Relaxed structures from a DFT study of interstitial H in amorphous In-Ga-Zn oxide (In:Ga:Zn = 5:1:3)

They can include metastable forms and reference structures, such as a clean host or a free molecule. Learned potentials proposed many of the starting structures, and made any amorphous part.

A periodic cell (Ga8HIn40O96Zn24, charge -1), relaxed in r2SCAN:
169
Lattice="12.9703 0 0 0 12.9703 0 0 0 12.9703" pbc="T T T"
Ga 5.137 8.069 0.015
O 11.713 9.658 0.03
O 10.833 3.509 0.24
In 3.648 5.015 0.176
O 7.691 1.19 0.262
O 3.369 2.844 0.325
O 3.847 9.477 0.286
O 12.744 12.187 0.555
O 5.287 12.292 0.683
In 6.15 2.854 0.818
Zn 0.854 0.717 0.948
O 9.216 11.363 0.902
In 9.191 2.395 1.003
O 1.05 7.836 0.96
O 9.718 8.048 1.152
In 7.339 12.29 1.214
O 5.456 4.838 1.414
O 0.727 2.619 1.523
In 7.201 6.072 1.54
In 11.03 12.274 1.644
O 12.276 5.728 1.72
Zn 12.128 3.759 1.841
O 9.251 5.507 1.793
O 5.698 7.708 1.824
In 12.813 9.43 1.795
O 10.483 1.194 2.044
Zn 3.169 9.387 2.112
O 2.483 0.457 2.228
O 2.917 5.002 2.226
In 9.221 9.739 2.257
O 1.539 10.423 2.289
O 5.071 1.89 2.406
In 2.837 2.721 2.37
O 7.752 3.072 2.391
In 4.424 12.612 2.488
In 1.215 6.406 2.625
In 10.632 6.875 2.764
O 7.308 10.48 2.757
O 11.138 10.564 2.87
O 7.808 0.217 3.109
O 2.922 7.642 3.111
In 4.649 6.093 3.166
Zn 5.862 9.185 3.205
O 12.439 7.95 3.333
O 4.359 10.543 3.292
O 11.082 3.485 3.532
In 1.391 12.055 3.451
O 12.486 12.922 3.523
In 8.921 4.42 3.677
O 7.063 5.719 3.676
O 9.224 8.297 3.736
Zn 11.274 1.591 3.809
In 6.733 1.864 3.848
O 0.821 4.891 4.057
O 5.271 12.937 4.371
O 2.764 2.698 4.452
O 5.304 7.81 4.56
In 7.729 11.766 4.571
Zn 11.988 4.776 4.719
O 10.235 5.843 4.654
O 8.294 3.01 5.033
O 0.254 10.322 5.048
In 11.567 11.714 5.017
Ga 2.244 4.375 5.095
O 3.748 5.493 5.082
Ga 12.757 8.515 5.096
O 2.614 12.337 5.103
Zn 6.944 6.934 5.213
In 3.191 7.818 5.175
Ga 9.507 8.977 5.382
O 9.632 10.858 5.403
In 4.626 11.131 5.424
In 3.848 1.216 5.494
O 10.869 0.801 5.568
O 1.11 7.393 5.607
O 6.61 10.372 5.602
O 5.742 2.271 5.699
O 11.128 8.36 6.042
O 3.155 9.771 6.088
O 8.135 0.091 6.258
Zn 9.358 1.928 6.301
Zn 6.965 3.774 6.32
O 8.158 8.106 6.38
O 12.165 5.329 6.581
In 1.582 11.222 6.581
O 6.502 5.597 6.694
O 1.76 4.381 6.906
In 10.463 6.483 6.851
O 12.694 12.093 6.946
O 5.082 12.47 7.07
O 3.311 7.186 7.184
Ga 7.109 9.524 7.199
In 6.548 0.97 7.295
Zn 11.858 0.998 7.343
O 2.919 1.173 7.286
Zn 9.283 11.928 7.31
In 4.473 5.546 7.379
O 7.856 2.565 7.602
In 1.255 6.443 7.584
O 10.66 2.696 7.756
Zn 2.567 2.905 7.974
O 4.457 3.624 8.034
In 12.441 3.81 7.971
O 9.205 5.367 8.039
In 3.369 9.072 8.123
O 5.542 9.385 8.062
O 8.543 10.349 8.092
O 0.434 2.009 8.177
O 1.174 8.544 8.207
O 2.71 11.257 8.384
O 10.596 12.727 8.486
In 7.348 6.128 8.624
Zn 12.211 11.529 8.724
In 3.941 0.073 8.766
O 10.986 7.534 8.842
In 9.035 3.385 9.115
O 5.357 6.674 9.145
O 12.826 5.487 9.161
O 5.874 1.072 9.317
In 9.652 9.071 9.307
O 2.529 5.576 9.365
O 7.81 7.972 9.482
O 7.133 4.3 9.797
O 11.572 10.04 9.777
O 3.112 1.773 9.942
In 5.179 3.108 9.891
In 12.969 8.475 9.869
Zn 5.612 8.648 9.851
Zn 11.041 5.995 9.975
O 0.575 12.162 10.093
Ga 10.323 0.462 10.201
In 0.855 1.348 10.167
O 3.594 9.096 10.175
O 8.825 1.512 10.262
Zn 3.975 6.281 10.438
In 2.422 10.884 10.465
O 10.299 4.326 10.567
Ga 1.182 5.269 10.586
O 11.771 1.413 10.691
O 0.522 3.451 10.851
O 3.998 12.16 10.99
O 0.829 7.093 11.127
In 7.108 0.758 11.154
O 4.743 4.614 11.311
Zn 11.607 3.14 11.417
O 9.301 9.145 11.449
O 1.026 9.772 11.437
O 10.425 12.058 11.397
H 8.769 6.408 11.535
Zn 7.714 7.95 11.478
Zn 6.672 5.032 11.567
O 6.074 9.149 11.714
In 12.368 11.225 11.687
O 5.56 2.023 11.829
O 7.162 11.767 11.803
Zn 8.921 11.02 11.904
In 3.664 1.108 11.975
O 11.214 6.686 11.985
O 1.6 1.061 12.157
Zn 5.215 10.916 12.182
O 3.757 6.98 12.295
Zn 2.222 8.336 12.321
O 1.584 5.081 12.511
Ga 10.568 8.331 12.54
In 9.658 5.178 12.571
O 6.652 6.733 12.553
Zn 1.365 3.124 12.666
O 7.82 4.021 12.827
Zn 0.053 6.444 12.906

A periodic cell (Ga8HIn40O96Zn24, charge -1), relaxed in HSE06:
169
Lattice="12.9703 0 0 0 12.9703 0 0 0 12.9703" pbc="T T T"
Ga 5.088 8.103 0.032
O 11.746 9.645 0.039
O 10.806 3.495 0.241
In 3.665 5.024 0.163
O 7.715 1.108 0.263
O 3.372 2.868 0.304
O 3.733 9.396 0.333
O 12.751 12.202 0.537
O 5.466 12.117 0.747
In 6.168 2.865 0.804
Zn 0.884 0.719 0.906
O 9.195 11.329 0.897
In 9.185 2.362 0.978
O 1.018 7.816 0.984
O 9.749 8.052 1.174
O 5.469 4.847 1.403
In 7.42 12.307 1.376
O 0.738 2.618 1.509
In 7.174 6.124 1.574
In 11.043 12.238 1.611
O 12.267 5.709 1.732
Zn 12.117 3.74 1.832
O 9.207 5.515 1.775
O 5.674 7.731 1.835
In 12.796 9.4 1.833
O 10.428 1.122 2.03
O 2.506 0.442 2.198
O 2.929 5.018 2.206
Zn 3.125 9.385 2.159
O 5.099 1.866 2.346
In 2.837 2.734 2.333
In 9.241 9.718 2.282
O 7.763 3.036 2.379
O 1.491 10.417 2.351
In 4.437 12.595 2.425
In 1.205 6.389 2.626
In 10.627 6.849 2.765
O 11.135 10.554 2.845
O 7.374 10.478 2.852
O 7.814 0.218 3.238
In 4.616 6.121 3.164
O 2.882 7.632 3.151
Zn 5.857 9.212 3.22
O 4.353 10.555 3.293
O 12.429 7.923 3.357
In 1.392 12.091 3.438
O 11.067 3.437 3.501
O 12.475 12.89 3.537
In 8.908 4.405 3.652
O 7.059 5.717 3.673
O 9.25 8.276 3.748
Zn 11.226 1.543 3.792
In 6.709 1.875 3.842
O 0.825 4.893 4.056
O 5.173 0.006 4.331
O 2.776 2.728 4.4
O 10.231 5.8 4.616
O 5.282 7.811 4.553
Zn 11.977 4.723 4.687
In 7.794 11.74 4.658
O 8.287 3.012 5.021
In 11.578 11.704 5.047
Ga 2.247 4.388 5.092
O 3.751 5.502 5.077
Ga 12.743 8.47 5.124
O 0.207 10.275 5.105
O 2.557 12.342 5.115
Zn 6.925 6.937 5.205
In 3.177 7.827 5.196
Ga 9.508 8.943 5.399
O 9.659 10.825 5.419
In 4.599 11.177 5.403
In 3.821 1.244 5.45
O 10.849 0.777 5.569
O 6.571 10.421 5.633
O 5.737 2.276 5.679
O 1.109 7.376 5.659
O 11.11 8.29 6.055
O 3.161 9.788 6.09
O 8.135 0.073 6.334
Zn 9.341 1.929 6.308
Zn 6.974 3.782 6.311
O 8.112 8.131 6.361
O 12.131 5.235 6.551
In 1.558 11.198 6.574
O 6.512 5.608 6.693
O 1.796 4.403 6.905
In 10.493 6.427 6.86
O 12.686 12.075 6.96
O 5.059 12.504 7.052
O 2.934 1.259 7.241
O 3.34 7.209 7.194
Ga 7.099 9.539 7.197
In 6.524 0.991 7.283
Zn 11.838 0.987 7.34
In 4.504 5.578 7.349
Zn 9.274 11.922 7.396
O 7.832 2.576 7.612
In 1.307 6.439 7.621
O 10.641 2.695 7.759
Zn 2.623 2.965 8.009
In 12.43 3.792 7.978
O 9.175 5.358 7.99
O 4.5 3.688 8.058
In 3.388 9.107 8.118
O 5.551 9.388 8.076
O 8.563 10.304 8.093
O 0.392 1.995 8.176
O 1.208 8.537 8.227
O 2.687 11.298 8.378
O 10.604 12.729 8.526
In 7.361 6.147 8.62
In 3.901 0.123 8.71
O 10.972 7.514 8.84
Zn 12.214 11.535 8.752
In 9.049 3.398 9.099
O 12.837 5.484 9.122
O 5.374 6.675 9.14
O 5.839 1.127 9.294
In 9.656 9.038 9.324
O 2.522 5.577 9.38
O 7.819 7.956 9.52
O 7.178 4.335 9.807
O 11.575 10.018 9.779
O 3.035 1.78 9.875
In 5.311 3.165 9.858
In 0.032 8.502 9.87
Zn 5.608 8.648 9.859
Zn 11.085 6.014 10.017
O 0.574 12.167 10.117
Ga 10.326 0.466 10.234
In 0.819 1.355 10.154
O 3.615 9.158 10.152
O 8.84 1.534 10.265
Zn 4.002 6.239 10.425
O 10.304 4.341 10.549
In 2.447 10.914 10.468
Ga 1.17 5.28 10.585
O 11.766 1.418 10.721
O 0.499 3.477 10.849
O 3.992 12.216 11.002
In 7.124 0.784 11.139
O 0.777 7.087 11.124
O 4.79 4.596 11.31
Zn 11.587 3.154 11.408
O 1.048 9.783 11.41
O 10.449 12.055 11.418
H 8.74 6.336 11.528
Zn 7.699 7.993 11.51
O 9.309 9.145 11.464
O 7.188 11.76 11.478
Zn 6.711 5.06 11.6
O 6.041 9.165 11.743
In 12.383 11.209 11.693
O 5.574 2.016 11.826
In 3.642 1.211 11.861
Zn 8.905 11.046 11.887
O 11.187 6.678 12.013
Zn 5.384 11.03 12.033
O 1.605 1.108 12.127
O 3.776 6.961 12.266
Zn 2.21 8.343 12.367
O 1.599 5.095 12.498
In 9.633 5.159 12.579
O 6.676 6.76 12.588
Ga 10.575 8.339 12.554
Zn 1.357 3.151 12.654
O 7.833 3.926 12.787
Zn 0.037 6.435 12.914

A periodic cell (Ga8HIn40O96Zn24, charge -1), relaxed in r2SCAN:
169
Lattice="12.9703 0 0 0 12.9703 0 0 0 12.9703" pbc="T T T"
Ga 4.712 8.322 0.057
In 3.686 5.029 0.151
O 7.742 0.906 0.273
O 3.392 2.874 0.318
O 10.821 3.445 0.259
O 3.375 9.522 0.324
O 12.738 12.23 0.554
O 5.484 12.026 0.718
In 6.185 2.869 0.803
Zn 0.856 0.721 0.935
In 9.192 2.226 0.921
O 0.904 7.744 1.008
O 9.231 11.166 1.044
O 7.989 8.416 1.096
H 7.167 8.921 1.118
O 5.613 4.94 1.184
O 0.791 2.589 1.546
In 7.215 6.385 1.492
In 7.437 12.181 1.47
O 10.578 8.193 1.555
O 12.379 5.517 1.682
O 5.455 7.752 1.698
In 11.036 12.18 1.667
Zn 12.104 3.564 1.826
O 9.221 5.568 1.779
In 12.608 9.29 1.893
O 10.53 1.138 2.028
O 2.523 0.409 2.178
O 3.036 4.984 2.235
Zn 2.945 9.371 2.218
O 5.098 1.868 2.343
O 7.762 2.989 2.338
In 2.89 2.685 2.369
O 1.316 10.345 2.415
In 4.441 12.541 2.394
In 1.252 6.327 2.629
In 9.208 9.531 2.555
In 10.887 6.561 2.762
O 7.244 10.492 2.904
O 11.155 10.589 3.024
In 4.666 6.112 3.164
O 2.876 7.609 3.167
Zn 5.758 9.233 3.236
O 7.934 0.217 3.262
O 4.24 10.527 3.275
In 1.389 12.065 3.437
O 11.044 3.485 3.52
O 12.559 7.754 3.466
In 8.811 4.421 3.584
O 6.955 5.817 3.582
O 12.515 12.95 3.592
Zn 11.231 1.559 3.818
In 6.721 1.819 3.845
O 0.825 4.838 4.072
O 5.241 12.938 4.291
O 2.799 2.7 4.451
O 5.277 7.825 4.536
O 10.052 5.896 4.583
Zn 11.975 4.655 4.742
In 7.821 11.742 4.701
O 8.266 3.034 4.996
Ga 2.245 4.362 5.127
O 3.753 5.488 5.115
Ga 9.495 8.979 5.121
In 11.596 11.699 5.055
O 2.602 12.317 5.106
Zn 6.91 6.946 5.22
In 3.16 7.805 5.223
Ga 12.768 8.438 5.189
O 0.233 10.242 5.197
In 4.605 11.155 5.392
In 3.846 1.188 5.498
O 10.855 0.837 5.59
O 6.574 10.396 5.638
O 9.68 10.888 5.556
O 5.738 2.258 5.69
O 1.122 7.337 5.752
O 11.051 8.322 5.954
O 3.181 9.766 6.111
Zn 9.338 1.928 6.293
Zn 6.959 3.768 6.302
O 8.192 8.099 6.273
O 8.154 0.08 6.365
O 11.991 5.292 6.517
In 1.584 11.204 6.606
O 6.558 5.606 6.69
In 10.35 6.526 6.798
O 1.69 4.395 6.922
O 12.727 12.157 6.964
O 5.034 12.529 7.013
O 3.37 7.2 7.232
Ga 7.151 9.505 7.163
In 6.55 0.973 7.312
O 2.872 1.186 7.272
In 4.529 5.551 7.323
Zn 11.84 1.024 7.36
Zn 9.323 11.873 7.387
O 7.856 2.583 7.574
In 1.332 6.469 7.703
O 10.643 2.714 7.779
In 12.421 3.847 7.926
Zn 2.514 2.91 7.964
O 4.401 3.651 8.013
O 9.227 5.43 8.13
In 3.448 9.103 8.148
O 5.613 9.304 8.061
O 8.514 10.307 8.147
O 0.425 2.056 8.192
O 1.243 8.564 8.304
O 2.733 11.265 8.41
O 10.611 12.738 8.529
In 3.908 0.102 8.742
In 7.35 6.125 8.697
Zn 12.243 11.568 8.729
O 10.967 7.596 8.882
In 9.03 3.362 9.116
O 12.778 5.508 9.133
O 5.363 6.641 9.134
O 5.838 1.088 9.303
O 2.47 5.63 9.442
In 9.61 9.097 9.415
O 7.117 4.24 9.742
O 7.787 7.937 9.682
In 5.166 3.103 9.845
In 12.88 8.511 9.841
O 11.526 10.12 9.779
O 3.104 1.829 9.921
Zn 10.952 6.006 9.937
Zn 5.711 8.598 9.865
O 0.608 12.201 10.111
Ga 10.31 0.454 10.237
In 0.813 1.389 10.172
O 8.817 1.509 10.242
O 3.751 9.166 10.188
Zn 3.988 6.283 10.422
In 2.481 10.866 10.505
O 10.191 4.387 10.625
Ga 1.102 5.294 10.623
O 11.738 1.46 10.672
O 0.459 3.499 10.892
O 4.022 12.208 11.001
In 7.131 0.743 11.16
O 0.571 7.068 11.183
O 4.801 4.624 11.29
O 1.01 9.754 11.326
Zn 11.546 3.175 11.417
O 7.233 11.665 11.351
O 10.424 12.133 11.521
Zn 6.732 4.819 11.585
O 9.339 9.173 11.569
Zn 7.704 8.107 11.721
In 12.387 11.275 11.679
O 5.578 1.99 11.845
In 3.638 1.183 11.923
O 5.986 9.069 11.89
Zn 5.46 11.067 11.939
Zn 8.934 11.066 12.025
O 1.587 1.125 12.145
O 10.911 6.661 12.061
O 7.725 6.294 12.345
O 3.698 6.991 12.25
Zn 1.942 8.321 12.386
O 1.612 5.106 12.521
O 7.94 3.599 12.639
In 9.533 5.086 12.624
Zn 1.36 3.164 12.686
Ga 10.596 8.384 12.679
Zn 12.877 6.362 12.925
O 11.815 9.702 12.922

A periodic cell (Ga8HIn40O96Zn24, charge -1), relaxed in HSE06:
169
Lattice="12.9703 0 0 0 12.9703 0 0 0 12.9703" pbc="T T T"
O 11.812 9.711 0.008
In 3.722 5.017 0.116
Ga 4.705 8.303 0.056
O 10.829 3.434 0.24
O 7.728 0.893 0.284
O 3.406 2.876 0.307
O 3.358 9.474 0.358
O 12.743 12.252 0.546
In 6.229 2.803 0.771
O 5.516 11.975 0.759
Zn 0.886 0.733 0.895
In 9.21 2.209 0.885
O 5.719 4.872 0.928
O 0.889 7.743 1.035
H 7.168 8.893 1.144
O 9.213 11.156 1.067
O 7.981 8.383 1.154
O 0.821 2.597 1.542
In 7.196 6.356 1.462
In 7.447 12.181 1.511
O 10.575 8.204 1.614
In 11.036 12.148 1.629
O 12.397 5.503 1.734
O 5.436 7.712 1.696
Zn 12.111 3.55 1.775
O 9.2 5.54 1.768
O 10.492 1.086 2.013
In 12.593 9.272 1.953
O 2.535 0.406 2.167
O 3.144 5.027 2.211
Zn 2.92 9.385 2.244
O 5.116 1.861 2.318
In 2.922 2.701 2.346
O 7.773 2.941 2.322
In 4.44 12.537 2.381
O 1.284 10.341 2.487
In 1.274 6.33 2.614
In 9.202 9.525 2.594
In 10.867 6.529 2.748
O 7.253 10.494 2.94
O 11.153 10.612 3.03
In 4.644 6.193 3.21
O 2.844 7.624 3.226
Zn 5.754 9.254 3.247
O 7.895 0.201 3.308
O 4.233 10.538 3.283
In 1.391 12.103 3.421
O 11.051 3.464 3.476
In 8.762 4.388 3.532
O 6.841 5.794 3.531
O 12.537 7.707 3.505
O 12.524 12.947 3.63
Zn 11.192 1.523 3.797
In 6.702 1.813 3.837
O 0.956 4.823 4.037
O 5.177 12.955 4.278
O 2.861 2.724 4.418
O 9.829 5.953 4.489
Zn 12.156 4.484 4.637
O 5.259 7.861 4.56
In 7.852 11.727 4.735
O 8.25 3.049 4.986
In 11.605 11.688 5.061
O 2.562 12.312 5.115
Ga 2.324 4.362 5.154
O 3.79 5.519 5.16
Zn 6.898 6.942 5.188
Ga 12.727 8.376 5.236
Ga 9.491 8.98 5.152
In 3.127 7.829 5.267
O 0.167 10.176 5.275
In 4.589 11.174 5.389
In 3.834 1.191 5.478
O 10.835 0.846 5.588
O 9.701 10.887 5.588
O 5.742 2.241 5.677
O 6.558 10.449 5.673
O 1.106 7.314 5.817
O 11.002 8.209 5.977
O 3.177 9.784 6.128
O 8.142 8.122 6.242
Zn 9.325 1.943 6.301
Zn 6.931 3.757 6.299
O 8.151 0.071 6.396
O 11.875 5.118 6.364
In 10.238 6.343 6.538
In 1.554 11.181 6.593
O 6.618 5.62 6.703
O 1.684 4.396 6.914
O 12.718 12.147 6.963
O 5.004 12.553 7
O 2.891 1.269 7.244
Ga 7.146 9.516 7.171
In 6.539 0.967 7.296
In 4.594 5.622 7.322
O 3.392 7.235 7.261
Zn 11.812 1.019 7.358
Zn 9.323 11.866 7.421
O 7.831 2.592 7.587
O 10.616 2.733 7.8
In 1.377 6.493 7.759
In 12.437 3.832 7.862
Zn 2.572 2.976 7.995
O 4.454 3.725 8.002
O 5.614 9.32 8.07
O 0.387 2.04 8.184
O 9.308 5.52 8.159
In 3.454 9.148 8.17
O 8.53 10.283 8.16
O 1.275 8.574 8.365
O 2.7 11.309 8.401
O 10.61 12.746 8.552
In 3.869 0.14 8.702
In 7.389 6.143 8.728
Zn 12.263 11.6 8.75
O 12.783 5.502 9.038
In 9.022 3.324 9.14
O 5.397 6.658 9.136
O 11.043 7.688 9.078
O 5.82 1.103 9.276
O 2.458 5.617 9.446
In 9.63 9.117 9.458
Zn 10.879 5.943 9.71
O 7.807 7.949 9.692
In 5.253 3.124 9.792
O 7.166 4.275 9.764
O 11.544 10.183 9.827
O 3.075 1.845 9.872
In 12.872 8.531 9.874
Zn 5.719 8.622 9.873
O 0.611 12.227 10.146
In 0.787 1.411 10.158
O 8.804 1.479 10.244
O 3.775 9.258 10.192
Ga 10.315 0.447 10.262
Zn 4.004 6.243 10.396
In 2.46 10.908 10.497
O 10.188 4.403 10.598
Ga 1.082 5.313 10.622
O 11.728 1.473 10.678
O 0.445 3.534 10.879
O 3.995 12.24 11.024
In 7.126 0.722 11.159
O 4.788 4.584 11.222
O 0.582 7.067 11.185
O 1.018 9.773 11.339
O 7.226 11.662 11.338
Zn 11.541 3.201 11.386
O 9.344 9.175 11.611
O 10.42 12.153 11.57
Zn 6.703 4.802 11.663
Zn 7.71 8.105 11.725
In 12.38 11.259 11.694
O 5.592 1.977 11.817
In 3.633 1.238 11.856
O 5.986 9.062 11.912
Zn 5.451 11.077 11.943
Zn 8.926 11.07 12.045
O 1.594 1.182 12.113
O 10.933 6.655 12.204
O 3.73 6.971 12.219
O 7.756 6.291 12.331
Zn 1.927 8.319 12.395
O 1.631 5.114 12.524
O 8.005 3.559 12.611
In 9.546 5.088 12.604
Zn 1.374 3.187 12.674
Ga 10.595 8.385 12.73
Zn 12.857 6.369 12.937

A periodic cell (Ga8In40O96Zn24), relaxed in r2SCAN:
168
Lattice="12.9703 0 0 0 12.9703 0 0 0 12.9703" pbc="T T T"
In 3.733 5.059 0.107
Ga 4.729 8.402 0.071
O 11.556 9.733 0.141
O 7.714 0.941 0.205
O 10.823 3.466 0.177
O 3.451 2.888 0.302
O 3.343 9.535 0.374
O 12.809 12.177 0.573
In 6.174 2.905 0.749
O 5.541 11.935 0.733
In 9.192 2.256 0.811
O 8.364 8.367 0.834
Zn 0.858 0.737 0.854
O 0.876 7.764 1.02
O 9.188 11.312 0.97
O 5.69 4.997 1.066
In 7.3 6.533 1.371
O 0.815 2.582 1.511
In 7.436 12.277 1.466
In 11.056 12.203 1.607
Zn 12.1 3.524 1.702
O 9.223 5.528 1.718
O 12.446 5.472 1.67
O 5.55 7.812 1.663
O 10.642 8.205 1.92
O 10.505 1.158 1.956
In 12.567 9.239 1.981
O 2.544 0.408 2.104
O 3.127 4.998 2.199
O 5.116 1.838 2.289
In 2.91 2.71 2.337
O 7.739 2.928 2.275
Zn 2.916 9.387 2.255
In 9.199 9.661 2.322
In 4.449 12.546 2.352
In 1.312 6.307 2.57
O 1.255 10.279 2.597
In 10.931 6.395 2.79
In 4.722 6.144 3.108
O 7.41 10.358 3.052
O 11.004 10.657 3.052
O 2.916 7.599 3.157
Zn 5.792 9.211 3.163
O 4.293 10.522 3.241
O 7.923 0.189 3.288
O 11.057 3.508 3.427
In 1.385 12.135 3.352
In 8.655 4.43 3.465
O 6.904 5.854 3.474
O 12.49 12.963 3.538
O 12.61 7.611 3.555
Zn 11.143 1.562 3.758
In 6.694 1.806 3.812
O 1.03 4.769 3.996
O 5.239 12.923 4.259
O 2.88 2.687 4.418
O 9.695 6.014 4.449
O 5.298 7.853 4.53
Zn 12.265 4.389 4.579
In 7.793 11.717 4.728
O 8.247 3.063 4.947
In 11.605 11.713 4.999
Ga 2.384 4.344 5.144
O 3.847 5.505 5.133
Zn 6.921 6.92 5.143
O 2.558 12.303 5.066
In 3.182 7.789 5.219
Ga 12.764 8.337 5.25
O 0.093 10.151 5.309
In 4.564 11.145 5.353
O 10.813 0.844 5.542
In 3.846 1.156 5.485
O 9.7 10.896 5.505
O 5.74 2.253 5.661
O 6.528 10.424 5.698
O 1.157 7.282 5.805
O 11.034 8.141 6.076
O 3.152 9.766 6.098
Ga 9.599 9.225 6.247
Zn 9.347 1.996 6.252
Zn 6.93 3.767 6.282
O 11.916 5.076 6.271
O 8.089 8.116 6.259
O 8.127 0.042 6.384
In 10.217 6.194 6.436
In 1.534 11.18 6.568
O 6.649 5.632 6.683
O 1.71 4.38 6.902
O 12.694 12.174 6.942
O 4.991 12.553 6.966
O 2.865 1.216 7.248
O 3.427 7.251 7.245
Ga 7.021 9.457 7.177
In 6.524 0.988 7.281
Zn 11.818 1.031 7.332
In 4.609 5.615 7.313
Zn 9.337 11.984 7.415
O 7.866 2.584 7.534
O 10.646 2.74 7.735
In 12.501 3.824 7.812
In 1.403 6.497 7.751
O 8.812 10.08 7.829
Zn 2.575 2.939 7.965
O 4.457 3.698 7.953
O 0.413 2.01 8.15
O 9.322 5.501 8.134
In 3.391 9.159 8.167
O 5.571 9.482 8.18
O 1.238 8.592 8.336
O 2.664 11.292 8.402
O 10.617 12.748 8.56
In 3.874 0.104 8.712
In 7.404 6.182 8.719
Zn 12.298 11.615 8.751
O 12.809 5.502 8.992
O 11.063 7.68 9.041
In 9.038 3.347 9.095
O 5.4 6.701 9.125
O 5.818 1.111 9.257
O 2.489 5.661 9.45
In 9.664 9.081 9.535
Zn 10.899 5.921 9.597
O 7.786 8.038 9.618
O 7.151 4.277 9.689
In 5.183 3.139 9.794
O 11.547 10.197 9.811
O 3.1 1.878 9.866
In 12.865 8.513 9.882
Zn 5.655 8.626 9.909
In 0.808 1.408 10.138
O 8.831 1.526 10.216
O 3.662 9.194 10.212
O 0.596 12.209 10.18
Ga 10.339 0.491 10.266
Zn 4.004 6.338 10.412
In 2.402 10.895 10.53
O 11.747 1.53 10.629
O 10.208 4.443 10.56
Ga 1.112 5.318 10.626
O 0.476 3.546 10.845
O 3.983 12.239 10.991
In 7.118 0.79 11.094
O 4.799 4.653 11.22
O 0.538 7.034 11.192
O 7.215 11.713 11.19
Zn 11.577 3.255 11.35
O 0.955 9.736 11.408
Zn 6.713 4.849 11.555
O 9.305 9.304 11.551
O 10.439 12.22 11.591
In 12.308 11.169 11.735
O 5.578 2.034 11.782
Zn 7.667 8.24 11.779
O 5.937 9.15 11.842
In 3.637 1.239 11.867
Zn 5.47 11.131 11.871
Zn 8.89 11.169 11.959
O 1.591 1.204 12.101
O 7.714 6.342 12.204
O 3.739 7.047 12.248
O 10.832 6.771 12.316
Zn 1.959 8.299 12.408
O 1.678 5.121 12.506
In 9.524 5.132 12.541
O 7.955 3.621 12.569
Zn 1.391 3.211 12.658
Zn 12.742 6.477 12.924
Ga 10.236 8.39 12.966
